Relaxed structures from a DFT study of these cases:
- a Si dangling bond (backed by three C) with added F near the interface of SiO2 on 4H-SiC(1-100)
- a Si dangling bond (backed by three C) near the interface of SiO2 on 4H-SiC(1-100)

They can include metastable forms and reference structures, such as a clean host or a free molecule. Learned potentials proposed many of the starting structures, and made any amorphous part.

A periodic cell (C80FH4O69Si112, net moment 1 μB), relaxed in r2SCAN:
266
Lattice="12.3112 0 0 0 10.0772 0 -0.1149 0.7693 25.09" pbc="T T T"
C 4.616 7.191 0.147
Si 7.635 5.165 0.181
Si 4.54 5.277 0.166
C 7.772 7.07 0.196
C 1.501 7.182 0.23
H 3.045 10.027 0.162
Si 10.76 5.142 0.341
Si 1.491 5.292 0.305
C 10.753 7.034 0.36
C 6.087 4.575 1.046
Si 6.174 7.771 1.045
Si -0.006 2.65 1.149
Si 6.108 2.691 1.128
Si 3.038 2.782 1.113
C 9.165 4.539 1.122
Si 3.067 7.762 1.122
C 6.179 9.654 1.149
Si 9.197 2.695 1.218
C 0 4.536 1.166
C 3.046 4.676 1.176
Si 9.226 7.757 1.186
Si 12.291 7.759 1.172
C 3.053 9.63 1.187
C 12.243 9.638 1.181
C 9.206 9.652 1.167
Si 1.507 0.194 2.028
Si 4.603 0.204 2.009
C 1.537 2.086 2.019
C 4.563 2.102 1.994
Si 7.678 0.187 2.076
Si 10.734 0.185 2.087
C 7.646 2.083 2.057
C 10.755 2.08 2.067
C 6.159 7.115 2.845
Si 3.057 5.249 2.941
Si 6.121 5.215 2.868
Si 9.193 5.21 2.91
Si 12.293 5.2 2.94
C 3.063 7.138 2.91
C 9.221 7.106 2.935
C 12.293 7.101 2.93
Si 1.52 2.708 3.804
Si 4.581 2.712 3.788
Si 7.664 2.704 3.817
Si 10.753 2.701 3.83
C 1.52 4.595 3.832
C 4.598 4.601 3.8
C 7.655 4.589 3.795
C 10.739 4.589 3.812
Si 1.518 7.745 3.811
Si 7.678 7.73 3.797
Si 10.758 7.73 3.828
Si 4.613 7.752 3.775
C 1.505 9.634 3.807
C 4.604 9.642 3.791
C 7.682 9.62 3.832
C 10.746 9.619 3.846
Si -0.022 0.183 4.716
Si 3.051 0.188 4.678
Si 6.137 0.189 4.686
Si 9.213 0.179 4.726
C -0.018 2.08 4.709
C 3.048 2.085 4.683
C 6.126 2.083 4.678
C 9.21 2.078 4.713
Si 1.519 5.222 5.609
Si 4.593 5.231 5.581
Si 7.667 5.21 5.582
Si 10.749 5.221 5.594
C 1.506 7.112 5.588
C 4.608 7.127 5.567
C 7.687 7.099 5.57
C 10.753 7.112 5.601
Si 6.165 7.748 6.438
C 3.03 9.611 6.443
C 6.165 9.605 6.443
Si -0.022 2.705 6.487
Si 3.057 2.693 6.46
Si 6.129 2.679 6.459
Si 9.219 2.704 6.488
C -0.03 4.593 6.498
C 3.068 4.615 6.495
C 6.116 4.582 6.485
C 9.214 4.592 6.482
Si -0.027 7.737 6.496
Si 3.042 7.747 6.455
Si 9.216 7.738 6.484
C -0.026 9.627 6.494
C 9.22 9.628 6.499
C 4.61 1.908 7.227
Si 4.599 10.148 7.282
C 1.513 2.074 7.367
C 7.67 2.076 7.35
C 10.757 2.087 7.398
Si 1.511 10.252 7.377
Si 7.679 10.259 7.364
Si 10.757 10.266 7.395
Si 6.195 5.323 8.221
C 3.016 7.211 8.238
C 6.206 7.205 8.209
Si -0.037 5.222 8.287
Si 9.226 5.232 8.265
Si 3.075 5.337 8.293
C 9.222 7.126 8.267
C 12.265 7.111 8.283
F 3.822 3.589 8.689
Si 4.51 2.159 9.031
Si 1.486 2.681 9.147
Si 7.649 2.723 9.109
C 7.672 4.608 9.102
Si 1.488 7.747 9.149
C 4.591 9.615 9.125
C 7.692 9.655 9.149
Si 10.745 2.72 9.188
C 1.508 4.601 9.161
C 10.737 4.608 9.213
Si 4.629 7.686 9.154
Si 7.7 7.778 9.151
Si 10.735 7.752 9.185
C 1.465 9.608 9.161
C 10.752 9.643 9.179
C 4.709 5.317 9.256
C 2.975 1.867 9.995
C 6.082 2.081 9.954
C 9.181 2.096 10.022
Si 6.145 10.239 10.012
C -0.031 2.104 10.118
Si 3.006 10.112 10.065
Si -0.035 10.277 10.095
Si 9.22 10.292 10.052
Si 1.491 5.239 10.923
Si 7.65 5.253 10.852
C 1.524 7.13 10.94
C 7.679 7.154 10.942
Si 10.724 5.265 11.02
C 4.663 7.209 11.023
C 10.715 7.158 10.998
Si 4.672 5.326 11.08
Si 3.041 2.672 11.623
Si 6.046 2.699 11.721
C 3.049 4.575 11.743
Si 9.207 2.702 11.794
C 9.125 4.577 11.781
Si 3.091 7.702 11.838
Si -0.026 7.767 11.819
C 6.149 9.702 11.783
C 9.222 9.707 11.842
Si -0.019 2.763 11.938
C 6.216 4.571 11.883
C -0.045 4.655 11.934
Si 6.187 7.84 11.864
Si 9.18 7.829 11.881
C 3.056 9.546 11.859
C -0.024 9.633 11.896
C 4.514 2.086 12.611
C 7.599 2.136 12.625
C 1.607 2.059 12.671
C 10.727 2.096 12.724
Si 1.551 10.233 12.719
Si 4.591 10.274 12.675
Si 7.659 10.351 12.685
Si 10.758 10.3 12.802
O 8.714 4.956 13.159
O 3.254 6.893 13.271
O -0.06 7.107 13.322
Si 7.173 4.46 13.539
Si 2.972 5.3 13.47
O 6.399 7.518 13.487
O 8.986 7.578 13.517
Si 0.071 5.506 13.623
H 10.653 2.491 13.748
O 7.314 2.845 13.886
O 2.118 2.522 13.974
Si 3.763 2.763 14.147
H 4.644 9.82 14.08
O 1.544 5.21 14.21
O 7.629 9.742 14.202
O 4.003 4.389 14.345
O 1.696 9.746 14.257
Si 7.675 8.111 14.353
O 10.816 9.829 14.374
O 11.361 5.103 14.806
O 6.66 5.131 14.881
O 4.203 2.064 15.509
O 2.788 7.758 15.749
Si 1.748 9.01 15.691
O 7.656 7.822 15.944
Si 11.183 9.415 15.903
O 0.227 8.517 15.982
Si 11.322 4.696 16.372
Si 6.106 5.173 16.396
O 11.008 3.108 16.459
O 5.073 6.423 16.454
O 9.954 8.682 16.62
O 11.516 0.627 16.799
Si 3.986 7.541 16.835
O 2.268 10.103 16.783
Si 4.193 2.844 16.932
O 5.482 3.792 16.965
O 2.95 3.868 17.084
O 0.441 4.944 17.132
O 10.112 5.467 17.096
O 4.621 9.041 17.104
O 7.407 5.285 17.3
Si 8.505 8.358 17.257
Si 11.692 2.046 17.471
O 0.931 2.437 17.71
Si 3.584 10.159 17.743
Si 1.527 3.941 17.829
O 4.163 1.585 17.958
Si 8.794 5.544 18.033
O 7.768 9.647 17.967
O 3.252 7.11 18.22
O 8.675 7.154 18.366
O 11.029 2.151 18.933
O 8.9 4.37 19.166
O 3.193 9.596 19.214
O 1.809 4.348 19.365
Si 8.021 10.209 19.503
Si 3.34 8.012 19.566
O 9.597 9.797 19.61
O 7.894 1.79 19.787
O 4.826 7.768 20.144
Si 8.567 3.248 20.326
O 11.701 8.159 20.336
Si 11.287 2.162 20.534
O 2.093 7.595 20.478
O 7.02 9.317 20.475
Si 10.679 9.376 20.733
Si 1.21 4.343 20.866
O 0.21 3.08 21.011
O 11.546 10.718 21.039
O 9.912 2.788 21.11
O 0.385 5.735 21.061
Si 0.612 7.342 21.068
Si 6.119 8.064 21.064
O 6.945 6.672 21.23
O 7.784 4.174 21.443
O 2.446 4.149 21.931
O 9.679 8.977 21.931
Si 7.808 5.645 22.158
O 9.249 6.424 22.342
O 5.5 8.332 22.527
O 0.617 7.901 22.571
Si 9.382 7.892 23.058
O 2.943 8.959 23.104
Si 2.752 4.508 23.479
Si 1.413 8.791 23.638
Si 4.48 8.925 23.607
O 4.104 5.418 23.744
O 7.317 5.47 23.707
O 0.78 10.307 23.677
O 4.972 10.492 23.728
O 7.655 0.899 23.847
O 10.503 0.869 23.875
O 1.467 5.422 23.895
O 8.005 8.242 23.893
H 10.702 5.49 24.022
O 10.659 8.127 24.034
Si 6.179 1.116 24.544
Si 11.99 1.038 24.553
Si 9.079 1.205 24.588
O 2.867 3.26 24.555
O 5.968 2.726 24.737
O -0.088 2.657 24.756
O 9.092 2.827 24.805

A periodic cell (C80FH4O69Si112, net moment 1 μB), relaxed in r2SCAN:
266
Lattice="12.3112 0 0 0 10.0772 0 -0.1149 0.7693 25.09" pbc="T T T"
C 4.616 7.195 0.141
Si 7.629 5.165 0.172
Si 4.536 5.28 0.16
C 7.777 7.071 0.18
C 1.494 7.187 0.223
H 3.036 10.037 0.16
Si 10.755 5.14 0.328
Si 1.486 5.296 0.298
C 10.749 7.034 0.352
C 6.084 4.581 1.038
Si 6.172 7.78 1.045
Si 6.103 2.697 1.125
Si 12.301 2.654 1.149
Si 3.034 2.788 1.11
C 9.163 4.543 1.111
Si 3.06 7.769 1.118
C 6.177 9.661 1.145
Si 9.191 2.698 1.216
C -0.006 4.54 1.156
C 3.041 4.682 1.169
Si 9.221 7.77 1.194
Si 12.29 7.768 1.176
C 3.049 9.637 1.183
C 12.24 9.643 1.183
C 9.202 9.658 1.169
Si 1.506 0.199 2.034
Si 4.598 0.218 2.006
C 1.534 2.091 2.019
C 4.558 2.11 1.988
Si 7.67 0.195 2.083
Si 10.731 0.192 2.092
C 7.641 2.089 2.057
C 10.75 2.086 2.066
C 6.162 7.122 2.832
Si 6.113 5.22 2.866
Si 9.189 5.214 2.898
Si 12.285 5.204 2.931
Si 3.055 5.254 2.938
C 3.057 7.144 2.897
C 9.217 7.111 2.934
C 12.289 7.104 2.93
Si 4.609 7.779 3.749
Si 1.52 2.711 3.807
Si 4.576 2.717 3.789
Si 7.655 2.71 3.821
Si 10.747 2.708 3.832
C 1.508 4.6 3.816
C 4.593 4.603 3.793
C 7.659 4.598 3.778
C 10.733 4.595 3.808
Si 1.52 7.748 3.819
Si 7.669 7.738 3.809
Si 10.755 7.737 3.835
C 1.504 9.636 3.813
C 7.677 9.625 3.838
C 10.742 9.626 3.849
C 4.602 9.658 3.779
Si 3.054 0.187 4.689
Si 6.127 0.19 4.699
Si 9.207 0.186 4.735
Si 12.287 0.188 4.723
C 3.049 2.073 4.684
C 6.118 2.074 4.677
C 9.205 2.084 4.716
C 12.287 2.086 4.708
C 4.606 7.167 5.498
Si 1.49 5.212 5.597
Si 4.592 5.231 5.601
Si 7.68 5.214 5.569
Si 10.739 5.229 5.594
C 1.509 7.117 5.598
C 7.68 7.115 5.581
C 10.75 7.118 5.605
C 2.977 4.534 6.45
C 6.201 4.534 6.426
Si 3.027 2.691 6.461
Si 6.142 2.692 6.451
Si 9.212 2.711 6.495
Si 12.278 2.711 6.487
C 9.22 4.599 6.484
C 12.259 4.6 6.498
Si -0.027 7.743 6.505
Si 9.211 7.745 6.494
Si 3.055 7.755 6.481
Si 6.143 7.758 6.475
C -0.029 9.63 6.498
C 3.046 9.643 6.476
C 6.14 9.645 6.478
C 9.218 9.633 6.505
C 4.591 2.085 7.335
C 1.489 2.071 7.368
C 7.677 2.074 7.365
C 10.753 2.091 7.403
F 4.591 5.86 7.371
Si 1.503 10.264 7.386
Si 4.591 10.268 7.362
Si 7.679 10.267 7.383
Si 10.753 10.27 7.403
Si 6.106 5.235 8.227
Si 3.074 5.232 8.271
Si 9.206 5.236 8.268
Si 12.269 5.233 8.286
C 9.223 7.129 8.274
C 12.269 7.126 8.294
C 3.002 7.168 8.312
C 6.212 7.167 8.287
Si 1.487 2.707 9.134
Si 4.596 2.698 9.106
Si 7.668 2.718 9.13
C 7.665 4.6 9.115
C 4.601 9.629 9.136
Si 10.754 2.725 9.193
C 1.488 4.591 9.163
C 10.731 4.613 9.219
Si 4.625 7.745 9.162
Si 1.488 7.77 9.182
Si 7.705 7.777 9.179
Si 10.733 7.754 9.193
C 1.489 9.648 9.173
C 10.759 9.644 9.186
C 7.7 9.654 9.164
C 4.619 4.542 9.268
C 3.046 2.042 9.932
C 6.125 2.065 9.98
C 9.205 2.09 10.037
Si 3.055 10.231 10.023
Si 6.138 10.267 10.012
C -0.017 2.108 10.125
Si -0.028 10.286 10.101
Si 9.225 10.288 10.064
Si 1.482 5.242 10.925
Si 7.652 5.243 10.855
Si 4.648 5.209 11.018
Si 10.721 5.264 11.026
C 1.51 7.134 10.956
C 4.667 7.112 10.955
C 7.692 7.141 10.96
C 10.714 7.156 11.005
Si 3.034 2.709 11.623
Si 6.071 2.686 11.725
Si 9.216 2.695 11.804
C 3.022 4.593 11.778
C 9.125 4.568 11.799
Si 3.108 7.697 11.794
Si -0.033 7.767 11.832
Si 6.176 7.8 11.85
C 3.074 9.571 11.808
C 6.141 9.676 11.781
Si -0.017 2.764 11.937
C 6.223 4.553 11.894
C -0.047 4.655 11.945
Si 9.18 7.82 11.897
C -0.021 9.632 11.898
C 9.226 9.699 11.856
C 4.517 2.096 12.604
C 1.614 2.05 12.67
C 7.61 2.117 12.658
C 10.736 2.091 12.736
Si 1.565 10.222 12.704
Si 4.592 10.28 12.666
Si 7.651 10.327 12.695
Si 10.762 10.296 12.811
O 8.719 4.942 13.175
O 3.268 6.931 13.254
O 12.225 7.11 13.336
Si 7.173 4.452 13.546
Si 2.975 5.34 13.478
O 6.388 7.489 13.48
O 8.983 7.565 13.531
Si 0.071 5.511 13.632
H 10.667 2.486 13.76
O 7.333 2.833 13.905
O 2.121 2.518 13.968
Si 3.766 2.781 14.14
H 4.624 9.827 14.073
O 1.548 5.251 14.226
O 1.717 9.715 14.235
O 7.612 9.716 14.21
O 3.997 4.408 14.349
Si 7.658 8.085 14.355
O 10.822 9.831 14.384
O 11.363 5.086 14.809
O 6.663 5.114 14.894
O 4.206 2.077 15.501
Si 1.755 8.996 15.678
O 2.789 7.74 15.753
O 7.647 7.8 15.948
Si 11.184 9.405 15.909
O 0.232 8.514 15.978
Si 11.319 4.681 16.373
Si 6.106 5.162 16.407
O 11.006 3.092 16.46
O 5.074 6.412 16.464
O 9.952 8.664 16.613
O 11.507 0.609 16.823
Si 3.985 7.528 16.84
O 2.274 10.099 16.761
Si 4.191 2.839 16.93
O 5.48 3.785 16.981
O 2.946 3.861 17.088
O 0.436 4.931 17.136
O 10.11 5.455 17.095
O 4.62 9.029 17.107
O 7.405 5.274 17.314
Si 8.502 8.345 17.252
Si 11.689 2.035 17.478
O 0.93 2.424 17.713
Si 3.58 10.151 17.733
Si 1.524 3.93 17.831
O 4.162 1.575 17.95
Si 8.796 5.536 18.036
O 7.769 9.637 17.961
O 3.249 7.1 18.225
O 8.678 7.147 18.368
O 11.027 2.158 18.94
O 8.909 4.365 19.172
O 3.177 9.592 19.203
O 1.801 4.34 19.367
Si 8.022 10.205 19.494
Si 3.333 8.012 19.564
O 9.598 9.798 19.605
O 7.893 1.786 19.78
O 4.82 7.777 20.143
Si 8.565 3.242 20.325
O 11.7 8.157 20.329
Si 11.283 2.162 20.54
O 2.091 7.595 20.484
O 7.022 9.316 20.471
Si 10.681 9.376 20.725
Si 1.204 4.342 20.868
O 0.202 3.083 21.023
O 11.548 10.716 21.037
O 9.904 2.778 21.118
O 0.382 5.736 21.062
Si 0.609 7.342 21.066
Si 6.116 8.067 21.059
O 6.939 6.673 21.223
O 7.778 4.17 21.437
O 2.444 4.149 21.928
O 9.682 8.976 21.925
Si 7.801 5.643 22.148
O 9.244 6.422 22.333
O 5.503 8.338 22.525
O 0.604 7.909 22.569
Si 9.378 7.889 23.044
O 2.94 8.961 23.099
Si 2.749 4.512 23.476
Si 1.409 8.797 23.633
Si 4.479 8.93 23.602
O 4.1 5.422 23.737
O 7.312 5.473 23.697
O 0.777 10.313 23.676
O 4.97 10.497 23.724
O 7.653 0.899 23.846
O 10.5 0.87 23.877
O 1.463 5.429 23.886
O 8.007 8.245 23.889
H 10.7 5.501 24.005
O 10.643 8.136 24.038
Si 6.177 1.121 24.541
Si 11.988 1.043 24.555
Si 9.076 1.209 24.588
O 2.86 3.265 24.551
O 5.968 2.731 24.732
O -0.093 2.662 24.756
O 9.088 2.83 24.803

A periodic cell (C80FH4O69Si112, charge +1), relaxed in r2SCAN:
266
Lattice="12.3112 0 0 0 10.0772 0 -0.1149 0.7693 25.09" pbc="T T T"
C 4.612 7.195 0.145
Si 7.631 5.169 0.176
Si 4.537 5.282 0.162
C 7.768 7.074 0.194
C 1.498 7.185 0.228
H 3.042 10.033 0.162
Si 10.759 5.146 0.339
Si 1.488 5.296 0.302
C 10.749 7.037 0.361
C 6.083 4.58 1.048
Si 6.17 7.776 1.039
Si 6.104 2.696 1.128
Si 12.303 2.655 1.148
Si 3.035 2.788 1.112
C 9.161 4.544 1.121
Si 3.063 7.767 1.114
C 6.174 9.659 1.149
Si 9.193 2.7 1.216
C -0.002 4.54 1.169
C 3.043 4.681 1.178
Si 9.221 7.761 1.184
Si 12.288 7.763 1.168
C 3.05 9.635 1.187
C 12.24 9.642 1.181
C 9.201 9.656 1.167
Si 1.503 0.199 2.023
Si 4.6 0.21 2.004
C 1.536 2.091 2.025
C 4.559 2.108 2
Si 7.674 0.192 2.072
Si 10.73 0.189 2.081
C 7.641 2.088 2.061
C 10.751 2.083 2.066
C 6.154 7.121 2.845
Si 6.117 5.222 2.863
Si 9.19 5.214 2.903
Si 12.29 5.205 2.938
Si 3.053 5.256 2.937
C 3.059 7.144 2.91
C 9.214 7.11 2.939
C 12.29 7.105 2.932
Si 1.518 2.712 3.805
Si 4.578 2.718 3.789
Si 7.66 2.708 3.816
Si 10.749 2.705 3.825
C 1.52 4.6 3.838
C 4.593 4.608 3.804
C 7.651 4.594 3.794
C 10.735 4.592 3.811
Si 7.672 7.736 3.795
Si 10.753 7.734 3.823
Si 1.515 7.751 3.805
Si 4.609 7.759 3.766
C 1.502 9.64 3.808
C 4.6 9.649 3.793
C 7.677 9.625 3.834
C 10.741 9.623 3.845
Si 3.046 0.2 4.67
Si 6.135 0.193 4.682
Si 9.21 0.182 4.722
Si 12.284 0.187 4.71
C 3.048 2.098 4.699
C 6.12 2.088 4.688
C 9.206 2.08 4.713
C 12.288 2.084 4.707
Si 1.509 5.225 5.606
Si 4.593 5.238 5.574
Si 7.67 5.218 5.571
Si 10.743 5.224 5.587
C 1.506 7.117 5.594
C 4.599 7.133 5.567
C 7.675 7.108 5.58
C 10.748 7.115 5.602
Si 6.148 7.748 6.444
Si 3.041 7.766 6.441
C 3.027 9.629 6.443
Si 3.043 2.704 6.477
Si 6.133 2.691 6.459
Si 9.216 2.703 6.483
Si 12.278 2.706 6.478
C 3.072 4.612 6.519
C 6.118 4.59 6.474
C 9.21 4.592 6.48
C 12.275 4.594 6.496
Si 9.212 7.74 6.482
Si 12.277 7.74 6.493
C -0.031 9.629 6.492
C 6.154 9.615 6.453
C 9.216 9.629 6.499
C 4.594 1.974 7.268
Si 4.59 10.186 7.261
C 1.501 2.078 7.363
C 7.667 2.076 7.354
C 10.753 2.088 7.397
Si 1.5 10.259 7.371
Si 7.68 10.258 7.364
Si 10.752 10.266 7.393
Si 6.199 5.311 8.194
Si 2.999 5.399 8.241
C 3.028 7.242 8.246
C 6.156 7.182 8.238
Si 9.224 5.225 8.258
Si 12.266 5.219 8.279
C 9.213 7.117 8.265
C 12.263 7.109 8.283
Si 4.573 2.018 9.075
Si 1.49 2.683 9.131
Si 7.664 2.706 9.114
C 1.524 4.6 9.149
C 7.658 4.6 9.1
Si 4.618 7.787 9.144
C 7.702 9.629 9.145
C 4.594 9.683 9.126
Si 10.75 2.717 9.186
F 4.217 3.663 9.161
C 10.735 4.605 9.213
C 4.634 5.097 9.19
Si 10.729 7.749 9.186
Si 1.473 7.758 9.153
Si 7.697 7.758 9.157
C 1.458 9.613 9.155
C 10.753 9.641 9.178
C 2.977 1.883 9.969
C 6.141 2.015 9.983
C 9.193 2.089 10.025
Si 6.193 10.217 10.041
C -0.02 2.11 10.113
Si 2.979 10.128 10.069
Si -0.04 10.281 10.096
Si 9.227 10.283 10.056
Si 7.655 5.247 10.85
Si 1.491 5.243 10.921
C 1.522 7.132 10.934
C 7.681 7.144 10.943
Si 10.725 5.264 11.021
C 4.665 7.211 10.965
C 10.713 7.157 10.998
Si 4.669 5.353 11.076
Si 3.043 2.675 11.617
Si 6.055 2.683 11.727
C 3.059 4.584 11.724
Si 9.212 2.696 11.8
C 9.125 4.571 11.777
Si 3.092 7.705 11.819
Si -0.031 7.77 11.821
C 3.057 9.549 11.849
C 6.151 9.681 11.797
C 9.222 9.704 11.847
Si -0.016 2.764 11.936
C 6.207 4.567 11.857
C -0.039 4.656 11.928
Si 6.193 7.827 11.865
Si 9.181 7.825 11.889
C -0.023 9.634 11.893
C 4.515 2.082 12.601
C 7.602 2.132 12.635
C 1.612 2.06 12.662
C 10.733 2.096 12.725
Si 1.55 10.232 12.724
Si 4.591 10.272 12.677
Si 7.663 10.344 12.7
Si 10.761 10.299 12.81
O 8.702 4.96 13.147
O 3.29 6.896 13.243
O -0.06 7.108 13.319
Si 7.164 4.463 13.54
Si 2.987 5.308 13.463
O 6.393 7.498 13.482
O 8.979 7.571 13.518
Si 0.076 5.508 13.624
H 10.664 2.491 13.749
O 7.308 2.85 13.887
O 2.123 2.533 13.96
Si 3.767 2.763 14.146
H 4.634 9.818 14.08
O 1.559 5.226 14.192
O 7.62 9.728 14.208
O 4.015 4.39 14.326
O 1.705 9.74 14.253
Si 7.667 8.095 14.362
O 10.819 9.825 14.373
O 11.37 5.09 14.8
O 6.647 5.137 14.872
O 4.207 2.063 15.502
O 2.792 7.75 15.739
Si 1.751 9.003 15.694
O 7.648 7.808 15.947
Si 11.182 9.408 15.909
O 0.227 8.511 15.972
Si 11.326 4.685 16.372
Si 6.106 5.17 16.398
O 11.013 3.098 16.451
O 5.07 6.417 16.454
O 9.947 8.671 16.608
O 11.515 0.618 16.802
Si 3.984 7.535 16.836
O 2.27 10.097 16.78
Si 4.197 2.838 16.932
O 5.486 3.785 16.956
O 2.953 3.861 17.076
O 0.448 4.936 17.122
O 10.116 5.459 17.09
O 4.62 9.035 17.098
O 7.418 5.276 17.283
Si 8.503 8.35 17.261
Si 11.694 2.039 17.472
O 0.935 2.429 17.703
Si 3.586 10.152 17.744
Si 1.531 3.933 17.827
O 4.167 1.578 17.952
Si 8.799 5.534 18.031
O 7.766 9.64 17.963
O 3.245 7.108 18.217
O 8.676 7.144 18.364
O 11.031 2.151 18.931
O 8.899 4.363 19.163
O 3.193 9.591 19.213
O 1.81 4.341 19.362
Si 8.019 10.206 19.501
Si 3.337 8.008 19.567
O 9.595 9.791 19.606
O 7.893 1.786 19.785
O 4.823 7.761 20.142
Si 8.566 3.243 20.325
O 11.697 8.153 20.335
Si 11.287 2.158 20.534
O 2.09 7.594 20.48
O 7.017 9.314 20.471
Si 10.677 9.372 20.729
Si 1.209 4.338 20.863
O 0.211 3.075 21.011
O 11.545 10.713 21.037
O 9.911 2.783 21.11
O 0.385 5.73 21.058
Si 0.608 7.337 21.065
Si 6.117 8.061 21.06
O 6.945 6.672 21.231
O 7.786 4.172 21.443
O 2.445 4.147 21.93
O 9.677 8.977 21.931
Si 7.806 5.643 22.156
O 9.246 6.422 22.352
O 5.498 8.335 22.524
O 0.61 7.897 22.571
Si 9.378 7.894 23.056
O 2.938 8.96 23.102
Si 2.75 4.507 23.476
Si 1.407 8.792 23.63
Si 4.477 8.928 23.599
O 4.1 5.418 23.746
O 7.31 5.469 23.708
O 0.777 10.309 23.677
O 4.965 10.495 23.729
O 7.649 0.904 23.847
O 10.499 0.875 23.876
O 1.464 5.42 23.897
O 8.003 8.249 23.896
H 10.704 5.49 24.022
O 10.654 8.133 24.037
Si 11.988 1.042 24.549
Si 6.173 1.121 24.539
Si 9.075 1.21 24.584
O 2.865 3.263 24.559
O 5.961 2.73 24.74
O -0.087 2.661 24.76
O 9.085 2.831 24.806
